Relaxed structures: In0.5Ga0.5P/In0.375Al0.5Ga0.125As0.875P0.125 on GaAs(001)

Each layer is strained to the substrate's lattice, and an alloy is one quasirandom cell.

Bulk In0.375Al0.5Ga0.125As0.875P0.125, strained in its (001) plane (8 Al, 14 As, 2 Ga, 6 In and 2 P atoms), relaxed in r2SCAN+rVV10:
32
Lattice="7.9917 0 0 0 7.9917 0 0 0 11.8623" pbc="T T T"
Al 0.008 4.017 0.709
Al 3.991 4.056 0.677
Ga 3.985 7.938 0.68
Al 0.012 7.974 0.707
As 6.002 0.079 2.1
As 5.989 3.911 2.081
As 2.005 4.112 2.1
As 1.99 7.88 2.117
In 1.98 2.005 3.625
Ga 6.005 2.009 3.617
Al 1.98 5.987 3.635
In 6.019 5.979 3.636
As 4.095 1.983 5.104
As 3.892 6.007 5.086
As 7.89 2.081 5.198
As 0.111 5.903 5.181
Al 0.015 4.013 6.706
In 3.976 4.006 6.699
In 4.015 7.977 6.739
In 7.972 7.969 6.743
As 6.082 4.117 8.191
As 1.906 3.993 8.28
P 5.986 7.876 8.287
As 2.004 7.99 8.372
Al 1.989 2.014 9.713
In 6.007 1.982 9.679
Al 5.958 6.018 9.713
Al 2.027 5.975 9.755
P 4.013 5.985 11.118
As 7.966 5.997 11.128
As 0.102 1.999 11.22
As 3.903 2.011 11.201

A superlattice of the two layers (12 Al, 22 As, 16 Ga, 20 In and 26 P atoms), relaxed in r2SCAN:
96
Lattice="7.9917 0 0 0 7.9917 0 0 0 34.7932" pbc="T T T"
Ga 4.013 4.008 0.615
Ga 7.964 4.006 0.604
Ga 4.021 7.974 0.642
In 7.968 7.987 0.655
P 1.994 3.97 1.879
P 2.114 0.023 2.01
P 5.987 4.092 1.966
P 5.878 7.887 2.096
In 2.045 2.041 3.505
In 5.955 2.033 3.475
Ga 5.951 5.948 3.455
In 2.032 5.952 3.457
P 7.878 5.988 4.815
P 4.103 5.882 4.939
P 7.988 1.992 4.954
P 4.009 2.112 5.082
Ga 4.04 4.041 6.429
In 7.955 4.034 6.418
In 7.945 7.943 6.422
In 4.033 7.953 6.425
P 2.107 4.106 7.787
P 5.89 4.004 7.904
P 1.994 7.88 7.905
P 5.989 0.004 8.023
In 2.032 2.034 9.26
Ga 5.953 2.041 9.28
Ga 2.038 5.953 9.253
Ga 5.962 5.963 9.266
P 0.002 5.882 10.515
P 7.884 2.119 10.626
P 4.003 5.987 10.632
P 4.1 2 10.745
Ga 4.027 4.032 12.01
Ga 7.952 4.041 11.992
Ga 4.039 7.95 12.006
In 7.959 7.959 11.967
P 1.993 4.011 13.255
P 2.095 7.982 13.325
P 5.99 4.108 13.381
P 5.907 7.883 13.452
In 2.025 2.018 14.804
In 5.972 2.015 14.838
In 2.013 5.978 14.848
Ga 5.973 5.98 14.847
P 0.019 1.999 16.332
P 4.103 5.979 16.317
P 7.879 5.989 16.265
P 3.981 2.003 16.391
Al 7.974 4.004 17.604
Al 7.972 7.981 17.59
Al 4.015 4.004 17.653
Ga 4.02 7.972 17.661
As 6.011 3.898 19.046
As 1.982 4.101 19.004
As 1.966 7.885 19.01
As 6.03 0.086 19.068
In 1.965 2 20.546
Al 1.971 5.986 20.537
Ga 6.026 2.009 20.58
In 6.028 5.975 20.584
As 4.085 1.98 22.03
As 3.88 6.006 22.004
As 0.126 5.901 22.117
As 7.904 2.08 22.156
Al 0.021 4.018 23.649
In 3.969 4.006 23.628
In 4.009 7.972 23.671
In 7.979 7.963 23.686
As 6.081 4.12 25.125
As 1.907 3.996 25.224
P 5.986 7.875 25.221
As 2.004 7.988 25.317
In 6.014 1.984 26.616
Al 1.984 2.015 26.655
Al 2.022 5.976 26.699
Al 5.964 6.02 26.652
P 4.012 5.986 28.043
As 3.902 2.012 28.126
As 7.968 5.998 28.087
As 0.104 1.999 28.176
Al 0.01 4.018 29.536
Al 3.989 4.059 29.459
Ga 3.981 7.938 29.464
Al 0.019 7.975 29.537
As 5.977 0.083 30.895
As 5.964 3.915 30.878
As 2.03 4.115 30.91
As 2.015 7.881 30.942
In 2.029 2.014 32.447
Ga 5.945 2.011 32.411
In 5.973 5.986 32.429
Al 2.03 5.98 32.459
As 7.871 2.08 33.904
As 0.094 5.915 33.908
As 4.102 1.991 34.016
As 3.915 5.999 33.998
